Relaxed surfaces of Ca3SbBO3 (P63/mmc)

Miller indices refer to the conventional cell with roughly a = 5.2 Å, c = 12.9 Å. A slab's termination, or an adsorbate's site, needn't be the most stable one. Unless it was free, the lattice is the bulk crystal's, which may come from another functional.

A (10-13) slab (16 B, 48 Ca, 48 O and 16 Sb atoms), relaxed in r2SCAN:
128
Lattice="10.264 0 0 2.566 18.4698 0 0 0 27.3222" pbc="T T F"
Sb 10.259 4.079 7.571
O 2.566 17.613 8.336
O 7.699 17.651 8.31
Ca 5.077 17.406 8.44
Ca 10.32 17.406 8.44
O 3.801 8.339 8.514
O 6.459 8.344 8.531
O 1.395 8.441 8.458
O 8.864 8.444 8.476
Ca 5.126 10.061 8.654
Ca 10.265 10.097 8.705
Ca 10.263 1.431 8.848
B 2.569 7.885 8.82
B 7.69 7.888 8.837
Ca 5.134 1.273 8.968
Sb 2.57 12.213 8.956
Sb 7.69 12.203 8.964
Ca 5.139 13.954 9.137
Ca 10.254 13.954 9.135
B 2.566 16.533 9.217
B 7.699 16.534 9.162
Ca 10.263 6.909 9.264
O 2.522 6.697 9.624
O 7.734 6.697 9.636
Ca 5.125 6.924 9.646
O 3.768 16.009 9.647
O 6.492 16.011 9.572
O 8.905 16.01 9.571
O 11.628 16.007 9.646
Ca 2.283 4.471 9.656
Ca 7.981 4.472 9.667
Sb 2.607 1.167 10.619
Sb 7.659 1.166 10.623
O 3.942 4.874 11.26
O 6.339 4.87 11.289
Ca 2.565 14.206 11.319
Ca 7.695 14.181 11.341
O 5.129 14.255 11.407
O 10.27 14.253 11.404
O 1.212 4.952 11.561
O 9.061 4.959 11.565
Ca 5.144 16.521 11.616
Ca 10.251 16.52 11.615
B 5.134 4.436 11.783
B 10.267 4.487 12
Ca 2.518 6.823 12.006
Ca 7.743 6.817 12.016
Ca 2.563 10.859 12.006
Ca 7.697 10.865 12.004
Sb 5.122 8.83 12.141
Sb 10.269 8.855 12.079
B 5.128 13.227 12.342
B 10.265 13.226 12.341
Ca 5.134 1.193 12.783
Ca 10.265 1.201 12.768
O 5.122 3.502 12.818
O 3.936 12.732 12.793
O 6.32 12.748 12.801
O 11.454 12.729 12.797
O 9.069 12.753 12.797
Ca 2.602 3.537 12.942
O 10.266 3.456 12.921
Ca 7.669 3.545 12.958
Sb 2.566 16.485 13.652
Sb 7.698 16.465 13.67
Ca 5.096 10.943 14.38
Ca 10.293 10.936 14.365
O 7.696 11.024 14.402
O 1.378 1.733 14.521
O 3.762 1.749 14.529
O 8.893 1.728 14.525
O 6.508 1.752 14.525
O 2.576 10.979 14.504
Ca 2.564 13.288 14.539
Ca 7.697 13.28 14.554
B 2.57 1.254 14.98
B 7.697 1.255 14.981
Sb 7.693 5.626 15.243
Sb 2.576 5.65 15.181
Ca 5.135 3.622 15.316
Ca 10.265 3.616 15.318
Ca 5.18 7.658 15.316
Ca 10.219 7.664 15.306
B 7.695 9.993 15.322
B 2.564 10.045 15.539
Ca 5.12 16.429 15.707
Ca 10.277 16.431 15.707
O 6.486 9.529 15.762
O 8.901 9.522 15.757
O 2.569 0.225 15.915
O 7.692 0.228 15.918
Ca 5.133 0.275 16.003
Ca 10.267 0.3 15.981
O 1.359 9.611 16.034
O 3.756 9.607 16.062
Sb 5.091 13.314 16.703
Sb 10.303 13.314 16.7
Ca 2.573 7.556 17.676
O 5.176 7.784 17.698
O 10.228 7.784 17.687
Ca 5.415 10.01 17.666
Ca 9.981 10.009 17.656
O 3.772 16.939 17.75
O 6.496 16.941 17.675
O 8.9 16.944 17.677
O 11.623 16.941 17.751
Ca 7.699 7.571 18.058
B 7.698 16.418 18.105
Ca 2.559 0.526 18.185
Ca 7.708 0.527 18.187
B 2.565 16.416 18.16
Sb 5.128 2.268 18.367
Sb 10.272 2.277 18.359
Ca 2.564 13.208 18.354
B 5.129 6.596 18.502
B 10.272 6.593 18.486
Ca 7.699 13.05 18.474
Ca 7.697 4.384 18.617
Ca 2.572 4.42 18.668
O 9.098 6.036 18.846
O 1.239 6.136 18.791
O 3.897 6.142 18.808
O 6.303 6.04 18.864
Ca 5.187 15.544 18.883
Ca 10.208 15.544 18.882
O 2.565 15.299 19.013
O 7.698 15.337 18.986
Sb 7.703 10.402 19.751

A (0001) slab (4 B, 12 Ca, 12 O and 4 Sb atoms), relaxed in r2SCAN:
32
Lattice="5.132 0 0 0 8.8889 0 0 0 27.8011" pbc="T T F"
Sb 0 8.859 7.627
Ca 2.566 7.762 8.845
Ca 0 2.629 8.952
O 0 4.55 10.323
B 0 5.91 10.557
O 1.393 2.237 10.725
O 3.739 2.237 10.725
Ca 2.566 4.514 10.727
O 1.203 6.568 10.695
O 3.929 6.568 10.695
Ca 0 8.754 10.727
B 2.566 1.52 10.77
O 2.566 0.155 10.859
Ca 0 2.953 12.42
Ca 2.566 7.393 12.451
Sb 2.566 4.432 13.847
Sb 0 0.012 13.954
Ca 0 5.941 15.35
Ca 2.566 1.492 15.381
O 0 4.29 16.942
B 0 2.924 17.031
O 1.173 2.207 17.076
O 3.959 2.207 17.076
Ca 2.566 4.579 17.075
O 1.363 6.765 17.106
O 3.769 6.765 17.106
Ca 0 8.819 17.074
B 2.566 7.423 17.244
O 2.566 8.783 17.478
Ca 2.566 1.815 18.85
Ca 0 5.571 18.956
Sb 2.566 4.474 20.174

A (11-28) slab (24 B, 72 Ca, 72 O and 24 Sb atoms), relaxed in r2SCAN with the first 68 atoms held:
192
Lattice="8.8889 0 0 0 24.1817 0 0 0 31.1967" pbc="T T F"
O 2.169 6.235 12.837
O 6.72 18.325 12.837
O 6.613 6.077 12.935
O 2.276 18.168 12.935
Ca 7.407 1.966 13.439
Ca 1.481 14.057 13.439
Ca 0 5.067 13.564
O 4.552 5.067 13.564
B 5.926 5.067 13.564
Sb 0 11.112 13.564
Ca 0 17.157 13.564
B 2.963 17.157 13.564
O 4.337 17.157 13.564
Sb 0 23.203 13.564
Ca 7.407 8.167 13.689
Ca 1.481 20.258 13.689
O 6.613 4.056 14.193
O 2.276 16.147 14.193
O 2.169 3.898 14.291
O 6.72 15.989 14.291
Ca 5.926 11.879 14.795
Ca 2.963 23.97 14.795
O 0.107 2.888 14.92
B 1.481 2.888 14.92
Ca 4.444 2.888 14.92
Sb 4.444 8.934 14.92
Ca 4.444 14.979 14.92
B 7.407 14.979 14.92
O 8.782 14.979 14.92
Sb 4.444 21.025 14.92
Ca 2.963 5.989 15.045
Ca 5.926 18.08 15.045
O 2.169 1.878 15.549
O 6.72 13.969 15.549
O 6.613 1.72 15.647
O 2.276 13.811 15.647
Ca 1.481 9.7 16.152
Ca 7.407 21.791 16.152
Ca 0 0.71 16.276
O 4.552 0.71 16.276
B 5.926 0.71 16.276
Sb 0 6.755 16.276
Ca 0 12.801 16.276
B 2.963 12.801 16.276
O 4.337 12.801 16.276
Sb 0 18.846 16.276
Ca 7.407 3.81 16.401
Ca 1.481 15.901 16.401
O 2.276 11.791 16.905
O 6.613 23.881 16.905
O 6.72 11.633 17.004
O 2.169 23.724 17.004
Ca 5.926 7.522 17.508
Ca 2.963 19.613 17.508
Sb 4.444 4.577 17.633
Ca 4.444 10.623 17.633
B 7.407 10.623 17.633
O 8.782 10.623 17.633
Sb 4.444 16.668 17.633
O 0.107 22.713 17.633
B 1.481 22.713 17.633
Ca 4.444 22.713 17.633
Ca 2.963 1.632 17.758
Ca 5.926 13.723 17.758
O 6.72 9.612 18.262
O 2.169 21.703 18.262
O 2.276 9.454 18.36
O 6.613 21.545 18.36
O 1.855 2.691 7.659
O 7.034 14.782 7.659
B 2.679 1.659 8.044
B 6.21 13.75 8.044
O 2.05 0.393 8.203
Sb 0.171 7.646 8.191
Ca 7.683 10.394 8.164
O 6.839 12.484 8.203
Sb 8.718 19.737 8.191
Ca 1.206 22.485 8.164
Ca 8.88 1.526 8.294
Ca 0.009 13.617 8.294
O 3.991 1.722 8.393
Ca 1.729 4.795 8.403
O 4.897 13.813 8.393
Ca 7.16 16.886 8.403
O 6.701 0.71 8.861
O 2.188 12.801 8.861
Ca 4.487 11.788 9.378
Ca 4.402 23.879 9.378
Ca 5.609 2.712 9.541
Ca 2.932 8.377 9.461
O 0.237 11.574 9.506
B 1.627 11.69 9.452
Ca 3.28 14.803 9.541
Ca 5.957 20.468 9.461
O 8.652 23.665 9.506
B 7.262 23.781 9.452
Sb 4.463 5.597 9.561
Sb 4.426 17.687 9.561
O 2.421 10.688 9.953
O 6.468 22.779 9.953
O 6.578 10.444 10.131
O 2.311 22.535 10.131
Ca 7.397 6.312 10.622
Ca 1.492 18.403 10.622
Sb 8.845 3.322 10.822
O 4.583 9.355 10.818
B 5.945 9.412 10.818
Sb 0.044 15.413 10.822
O 4.306 21.446 10.818
B 2.944 21.503 10.818
Ca 0.046 9.274 10.934
Ca 8.843 21.365 10.934
Ca 1.412 0.339 11.053
Ca 7.477 12.43 11.053
O 6.69 8.468 11.475
O 2.199 20.559 11.475
O 2.154 8.305 11.643
O 6.735 20.396 11.643
Ca 2.962 4.163 12.069
Ca 5.927 16.254 12.069
Sb 4.38 1.178 12.195
O 0.108 7.243 12.245
Ca 4.488 7.206 12.226
B 1.481 7.255 12.242
Sb 4.509 13.269 12.195
Ca 4.401 19.297 12.226
B 7.408 19.346 12.242
O 8.781 19.333 12.245
Ca 3.047 10.369 12.271
Ca 5.841 22.46 12.271
Ca 1.397 5.32 18.925
Ca 7.492 17.411 18.925
Sb 8.825 2.42 19.002
B 2.963 8.434 18.954
O 4.336 8.446 18.952
Ca 8.845 8.483 18.971
Sb 0.064 14.511 19.002
O 4.553 20.537 18.952
B 5.926 20.525 18.954
Ca 0.044 20.574 18.971
Ca 1.483 11.526 19.128
Ca 7.406 23.617 19.128
O 2.291 7.384 19.554
O 6.598 19.475 19.554
O 6.644 7.221 19.721
O 2.245 19.312 19.721
Ca 5.857 3.259 20.143
Ca 3.032 15.35 20.143
Ca 4.398 6.415 20.263
Ca 4.491 18.506 20.263
Sb 4.401 0.276 20.375
B 7.388 6.277 20.379
O 8.751 6.334 20.379
Sb 4.488 12.367 20.375
O 0.138 18.425 20.379
B 1.501 18.368 20.379
Ca 5.936 9.377 20.575
Ca 2.953 21.468 20.575
O 6.755 5.245 21.066
O 2.134 17.336 21.066
O 2.023 5.001 21.244
O 6.866 17.092 21.244
Sb 8.87 10.093 21.635
Sb 0.019 22.183 21.635
Ca 1.165 0.886 21.656
B 2.817 3.999 21.745
O 4.207 4.115 21.691
Ca 1.512 7.312 21.735
Ca 7.724 12.977 21.656
B 6.072 16.09 21.745
O 4.682 16.206 21.691
Ca 7.377 19.403 21.735
Ca 8.847 3.901 21.819
Ca 0.042 15.992 21.819
O 2.257 2.888 22.336
O 6.632 14.979 22.336
O 8.436 1.876 22.803
Ca 2.715 10.894 22.794
O 0.453 13.967 22.803
Ca 6.174 22.985 22.794
Ca 4.435 2.072 22.903
Ca 4.454 14.163 22.903
O 6.494 3.205 22.993
Ca 5.65 5.295 23.032
Sb 4.273 8.043 23.005
O 2.395 15.296 22.993
Ca 3.239 17.386 23.032
Sb 4.616 20.134 23.005
B 7.124 1.939 23.152
B 1.765 14.03 23.152
O 6.299 0.908 23.538
O 2.589 12.998 23.538

A (11-28) slab (16 B, 48 Ca, 48 O and 16 Sb atoms), relaxed in r2SCAN+rVV10:
128
Lattice="8.8616 0 0 0 24.0943 0 0 0 25.7267" pbc="T T F"
O 2.566 3.856 7.64
O 6.295 15.903 7.64
B 1.739 2.84 8.056
B 7.123 14.887 8.056
O 2.363 1.574 8.246
Sb 4.257 8.803 8.184
Ca 5.658 11.523 8.164
O 6.499 13.621 8.246
Sb 4.605 20.85 8.184
Ca 3.204 23.57 8.164
Ca 4.43 2.69 8.271
Ca 4.432 14.737 8.271
O 0.428 2.911 8.405
Ca 2.703 5.959 8.383
O 8.434 14.958 8.405
Ca 6.158 18.006 8.383
O 6.603 1.878 8.857
O 2.259 13.925 8.857
Ca 0.021 0.875 9.377
Ca 8.841 12.923 9.377
O 4.648 0.656 9.497
B 6.037 0.773 9.454
Ca 7.669 3.892 9.546
Ca 1.509 9.532 9.476
O 4.214 12.703 9.497
B 2.825 12.82 9.454
Ca 1.193 15.939 9.546
Ca 7.353 21.579 9.476
Sb 8.845 6.767 9.559
Sb 0.016 18.814 9.559
O 2.036 11.823 9.971
O 6.826 23.87 9.971
O 6.754 11.578 10.124
O 2.107 23.625 10.124
Ca 5.926 7.476 10.595
Ca 2.935 19.523 10.595
Sb 4.465 4.476 10.786
O 8.741 10.505 10.85
B 7.379 10.554 10.829
Sb 4.396 16.523 10.786
O 0.12 22.552 10.85
B 1.482 22.601 10.829
Ca 4.395 10.417 10.936
Ca 4.466 22.464 10.936
Ca 2.996 1.522 11.009
Ca 5.865 13.569 11.009
O 6.63 9.612 11.479
O 2.232 21.659 11.479
O 2.283 9.463 11.655
O 6.579 21.51 11.655
Ca 1.486 5.34 12.033
Ca 7.375 17.387 12.033
Sb 0.037 2.354 12.181
B 2.949 8.402 12.243
O 4.321 8.372 12.202
Ca 8.847 8.364 12.248
Sb 8.824 14.401 12.181
Ca 0.014 20.411 12.248
O 4.541 20.42 12.202
B 5.913 20.45 12.243
Ca 1.418 11.517 12.289
Ca 7.443 23.564 12.289
O 2.251 7.395 12.849
O 6.61 19.442 12.849
O 6.682 7.212 12.877
O 2.18 19.259 12.877
Ca 5.849 3.09 13.437
Ca 3.012 15.138 13.437
Sb 4.393 0.206 13.545
Ca 4.416 6.244 13.478
B 7.379 6.205 13.484
O 8.752 6.235 13.525
Sb 4.468 12.253 13.545
O 0.11 18.282 13.525
B 1.482 18.252 13.484
Ca 4.445 18.291 13.478
Ca 5.917 9.267 13.694
Ca 2.945 21.314 13.694
O 6.713 5.144 14.072
O 2.148 17.192 14.072
O 2.199 4.995 14.247
O 6.663 17.042 14.247
Ca 1.435 1.038 14.718
Ca 7.427 13.085 14.718
Ca 8.826 4.19 14.791
Ca 0.036 16.237 14.791
B 2.949 4.053 14.897
O 4.311 4.102 14.877
Sb 0.035 10.131 14.941
O 4.551 16.149 14.877
B 5.913 16.1 14.897
Sb 8.827 22.178 14.941
Ca 1.495 7.131 15.132
Ca 7.366 19.178 15.132
O 2.323 3.029 15.602
O 6.538 15.077 15.602
O 6.467 2.784 15.756
O 2.395 14.831 15.756
O 8.644 1.904 16.229
Sb 4.414 7.84 16.168
Ca 3.238 10.716 16.181
O 0.217 13.951 16.229
Sb 4.447 19.887 16.168
Ca 5.624 22.763 16.181
Ca 4.41 1.685 16.35
B 7.256 1.787 16.273
Ca 5.94 5.075 16.251
Ca 4.452 13.732 16.35
B 1.606 13.834 16.273
Ca 2.922 17.122 16.251
O 6.69 0.682 16.869
O 2.172 12.729 16.869
Ca 7.134 8.648 17.344
O 4.859 11.696 17.322
Ca 1.727 20.695 17.344
O 4.003 23.743 17.322
O 2.068 0.986 17.481
Sb 8.687 5.804 17.542
Ca -0.001 11.917 17.456
O 6.794 13.033 17.481
Sb 0.174 17.851 17.542
Ca 0.001 23.964 17.456
Ca 1.227 3.084 17.563
Ca 7.635 15.131 17.563
B 6.169 11.767 17.671
B 2.692 23.814 17.671
O 6.997 10.751 18.087
O 1.865 22.799 18.087

A (11-24) slab (12 B, 36 Ca, 36 O and 12 Sb atoms), relaxed in r2SCAN+rVV10:
96
Lattice="8.8616 0 0 0 16.3225 0 0 0 26.8385" pbc="T T F"
O 2.658 6.208 7.428
O 6.203 14.369 7.428
Ca 6.93 0.081 7.823
Ca 1.932 8.242 7.823
Sb 0.284 1.882 8.425
B 1.791 5.764 8.402
Sb 8.578 10.044 8.425
B 7.07 13.925 8.402
Ca 4.478 5.673 8.629
O 0.567 6.345 8.599
Ca 4.384 13.834 8.629
O 8.295 14.506 8.599
O 2.283 4.88 9.351
O 6.578 13.042 9.351
Ca 2.957 2.705 9.542
O 6.625 5.237 9.483
Ca 7.591 7.337 9.514
Ca 5.905 10.866 9.542
O 2.237 13.398 9.483
Ca 1.271 15.498 9.514
Ca 8.816 4.437 10.058
Ca 0.046 12.598 10.058
Sb 4.628 0.11 10.289
Sb 4.233 8.272 10.289
O 4.676 4.17 10.363
B 6.048 4.345 10.377
O 4.186 12.331 10.363
B 2.813 12.506 10.377
O 6.819 3.624 11.247
O 2.043 11.785 11.247
Ca 7.598 1.413 11.29
Ca 1.264 9.575 11.29
O 2.383 3.293 11.635
Ca 2.924 5.514 11.576
O 6.478 11.454 11.635
Ca 5.938 13.676 11.576
Ca 4.572 2.583 12.443
Sb 8.856 6.743 12.427
Ca 4.29 10.745 12.443
Sb 0.005 14.904 12.427
B 1.621 2.585 12.527
O 0.258 2.653 12.549
B 7.241 10.746 12.527
O 8.604 10.814 12.549
O 2.259 1.764 13.432
O 6.69 1.872 13.406
Ca 5.77 7.748 13.382
O 6.602 9.925 13.432
O 2.171 10.034 13.406
Ca 3.092 15.909 13.382
Ca 7.523 4.049 13.456
Ca 1.339 12.21 13.456
O 4.689 0.983 14.289
B 6.051 1.051 14.311
O 4.173 9.145 14.289
B 2.81 9.212 14.311
Ca 0.141 1.053 14.396
Sb 4.436 5.055 14.412
Ca 8.72 9.214 14.396
Sb 4.425 13.216 14.412
O 6.814 0.343 15.203
O 2.047 8.504 15.203
Ca 1.507 6.283 15.263
Ca 7.355 14.444 15.263
Ca 3.167 2.223 15.549
Ca 5.694 10.384 15.549
O 2.388 0.012 15.591
O 6.474 8.173 15.591
Sb 0.197 3.526 16.549
B 7.244 7.452 16.462
O 8.616 7.628 16.475
Sb 8.664 11.687 16.549
B 1.617 15.614 16.462
O 0.245 15.789 16.475
Ca 4.477 7.361 16.78
Ca 4.385 15.522 16.78
Ca 7.387 0.931 17.297
Ca 5.701 4.46 17.324
Ca 1.474 9.093 17.297
Ca 3.16 12.621 17.324
O 6.667 6.56 17.356
O 2.194 14.721 17.356
O 2.148 6.917 17.487
O 6.714 15.078 17.487
O 3.864 5.452 18.24
Ca 8.815 6.124 18.21
O 4.998 13.613 18.24
Ca 0.047 14.285 18.21
Sb 4.715 1.754 18.413
B 2.639 6.033 18.437
Sb 4.147 9.915 18.413
B 6.222 14.194 18.437
Ca 2.499 3.555 19.015
Ca 6.362 11.716 19.015
O 1.773 5.589 19.411
O 7.089 13.751 19.411

A (10-12) slab (6 B, 18 Ca, 18 O and 6 Sb atoms), relaxed in r2SCAN+rVV10:
48
Lattice="5.1162 0 0 0 15.4999 0 0 0 25.9257" pbc="T T F"
O 2.558 2.283 7.348
Ca 0 2.594 7.694
Ca 0 7.821 8.046
B 2.558 1.654 8.54
Ca 0 14.849 9.094
O 1.358 1.316 9.188
O 3.759 1.316 9.188
O 1.341 8.983 9.299
O 3.775 8.983 9.299
Sb 2.558 12.91 9.345
Sb 0 5.168 9.372
Ca 0 10.919 9.741
B 2.558 8.664 9.871
Ca 0 2.337 10.936
Ca 2.558 0.068 11.147
O 2.558 7.948 11.051
Ca 0 7.794 11.245
O 0 0.038 11.263
Ca 2.558 5.554 11.294
B 0 14.745 12.388
Ca 2.558 12.452 12.552
O 1.189 14.347 12.943
O 3.927 14.347 12.943
Sb 2.558 2.684 12.963
O 1.189 6.52 12.983
O 3.927 6.52 12.983
Sb 0 10.434 12.963
Ca 2.558 8.415 13.373
B 0 6.122 13.537
Ca 2.558 15.313 14.632
O 0 5.329 14.663
Ca 0 13.073 14.68
Ca 2.558 5.3 14.779
O 2.558 12.92 14.875
Ca 0 3.03 14.99
B 2.558 12.203 16.055
Ca 0 9.948 16.185
Sb 0 0.2 16.554
Sb 2.558 7.957 16.581
O 1.341 11.884 16.626
O 3.775 11.884 16.626
O 1.358 4.051 16.738
O 3.759 4.051 16.738
Ca 0 6.018 16.832
B 2.558 3.713 17.386
Ca 0 13.046 17.88
Ca 0 2.773 18.231
O 2.558 3.084 18.578

A (10-13) slab (16 B, 48 Ca, 48 O and 16 Sb atoms), relaxed in r2SCAN+rVV10:
128
Lattice="10.2325 0 0 2.5581 18.3958 0 0 0 27.2719" pbc="T T F"
Sb 10.225 4.046 7.567
O 2.557 17.531 8.327
O 7.675 17.571 8.304
Ca 5.061 17.324 8.424
Ca 10.282 17.324 8.425
O 3.796 8.285 8.501
O 6.441 8.289 8.519
O 1.391 8.391 8.461
O 8.845 8.394 8.472
Ca 5.115 10.005 8.648
Ca 10.238 10.046 8.697
B 2.566 7.834 8.815
B 7.671 7.837 8.829
Ca 10.228 1.407 8.852
Sb 2.567 12.142 8.946
Ca 5.116 1.27 8.955
Sb 7.671 12.138 8.95
Ca 5.124 13.886 9.12
Ca 10.229 13.886 9.118
B 2.557 16.451 9.209
B 7.673 16.457 9.161
Ca 10.235 6.862 9.284
O 2.523 6.646 9.618
O 7.716 6.648 9.631
Ca 5.115 6.865 9.633
O 3.757 15.928 9.64
O 6.468 15.936 9.572
O 8.877 15.932 9.573
O 11.588 15.927 9.637
Ca 2.281 4.428 9.65
Ca 7.95 4.43 9.659
Sb 2.597 1.147 10.617
Sb 7.632 1.147 10.62
O 3.916 4.833 11.259
O 6.31 4.841 11.267
Ca 2.561 14.133 11.301
Ca 7.677 14.114 11.319
O 5.112 14.181 11.386
O 10.239 14.179 11.383
O 1.202 4.922 11.54
O 9.023 4.919 11.554
Ca 5.128 16.442 11.6
Ca 10.221 16.441 11.6
B 5.113 4.402 11.773
B 10.232 4.453 11.986
Ca 2.519 6.776 11.995
Ca 7.713 6.772 12.007
Ca 2.56 10.793 11.98
Ca 7.678 10.801 11.974
Sb 5.109 8.774 12.114
Sb 10.24 8.795 12.058
B 5.117 13.151 12.317
B 10.238 13.151 12.317
Ca 10.23 1.17 12.745
Ca 5.114 1.164 12.76
O 5.112 3.469 12.808
O 3.928 12.652 12.772
O 6.31 12.674 12.772
O 9.045 12.674 12.775
O 11.428 12.656 12.77
O 10.239 3.423 12.906
Ca 2.585 3.497 12.93
Ca 7.642 3.503 12.946
Sb 2.558 16.398 13.627
Sb 7.674 16.378 13.645
Ca 5.09 10.883 14.342
Ca 10.265 10.878 14.326
O 7.668 10.958 14.366
O 1.364 1.706 14.5
O 3.746 1.728 14.5
O 6.479 1.725 14.502
O 8.861 1.707 14.497
O 2.563 10.912 14.464
Ca 2.56 13.217 14.511
Ca 7.677 13.21 14.527
B 2.558 1.229 14.955
B 7.669 1.23 14.955
Sb 2.565 5.606 15.158
Sb 7.667 5.585 15.213
Ca 5.115 3.588 15.292
Ca 10.229 3.58 15.298
Ca 5.156 7.604 15.277
Ca 10.194 7.609 15.264
B 7.675 9.928 15.286
B 2.561 9.979 15.499
O 6.472 9.458 15.732
O 8.884 9.462 15.718
Ca 5.104 16.334 15.672
Ca 10.244 16.336 15.672
O 2.562 0.2 15.886
O 7.668 0.202 15.889
Ca 5.113 0.247 15.971
Ca 10.23 0.267 15.953
O 1.364 9.54 16.005
O 3.758 9.548 16.013
Sb 5.077 13.234 16.655
Sb 10.275 13.234 16.652
Ca 2.559 7.516 17.639
O 10.191 7.732 17.641
Ca 5.394 9.953 17.622
Ca 9.957 9.951 17.613
O 6.475 16.849 17.632
O 8.877 16.85 17.635
O 5.151 7.735 17.654
O 3.765 16.841 17.7
O 11.588 16.845 17.699
Ca 7.671 7.519 17.988
B 2.559 16.319 18.111
B 7.676 16.326 18.063
Ca 2.55 0.495 18.152
Ca 7.677 0.495 18.153
Sb 5.108 2.239 18.326
Sb 10.236 2.243 18.322
Ca 2.558 13.111 18.317
B 10.235 6.543 18.443
Ca 7.679 12.974 18.42
B 5.108 6.546 18.457
Ca 7.669 4.335 18.575
Ca 2.559 4.375 18.623
O 6.284 5.99 18.811
O 9.062 5.986 18.8
O 1.234 6.092 18.753
O 3.878 6.096 18.771
Ca 5.172 15.453 18.848
Ca 10.183 15.453 18.847
O 7.676 15.246 18.945
O 2.557 15.205 18.968
Sb 7.682 10.334 19.705

A (0001) slab (4 B, 12 Ca, 12 O and 4 Sb atoms), relaxed in r2SCAN+rVV10:
32
Lattice="5.1162 0 0 0 8.8616 0 0 0 27.7369" pbc="T T F"
Sb 0 8.818 7.618
Ca 2.558 7.717 8.846
Ca 0 2.623 8.926
O 0 4.529 10.32
B 0 5.891 10.546
O 1.385 2.227 10.702
O 3.731 2.227 10.702
Ca 2.558 4.494 10.702
O 1.203 6.549 10.681
O 3.914 6.549 10.681
Ca 0 8.737 10.714
O 2.558 0.147 10.846
B 2.558 1.511 10.75
Ca 0 2.951 12.395
Ca 2.558 7.367 12.437
Sb 2.558 4.415 13.815
Sb 0 0.016 13.922
Ca 2.558 1.479 15.342
Ca 0 5.926 15.3
O 0 4.284 16.891
O 1.173 2.204 17.035
O 3.943 2.204 17.035
B 0 2.92 16.987
Ca 2.558 4.555 17.023
Ca 0 8.798 17.035
O 1.356 6.744 17.056
O 3.761 6.744 17.056
B 2.558 7.401 17.191
O 2.558 8.763 17.417
Ca 2.558 1.808 18.811
Ca 0 5.575 18.89
Sb 2.558 4.474 20.119
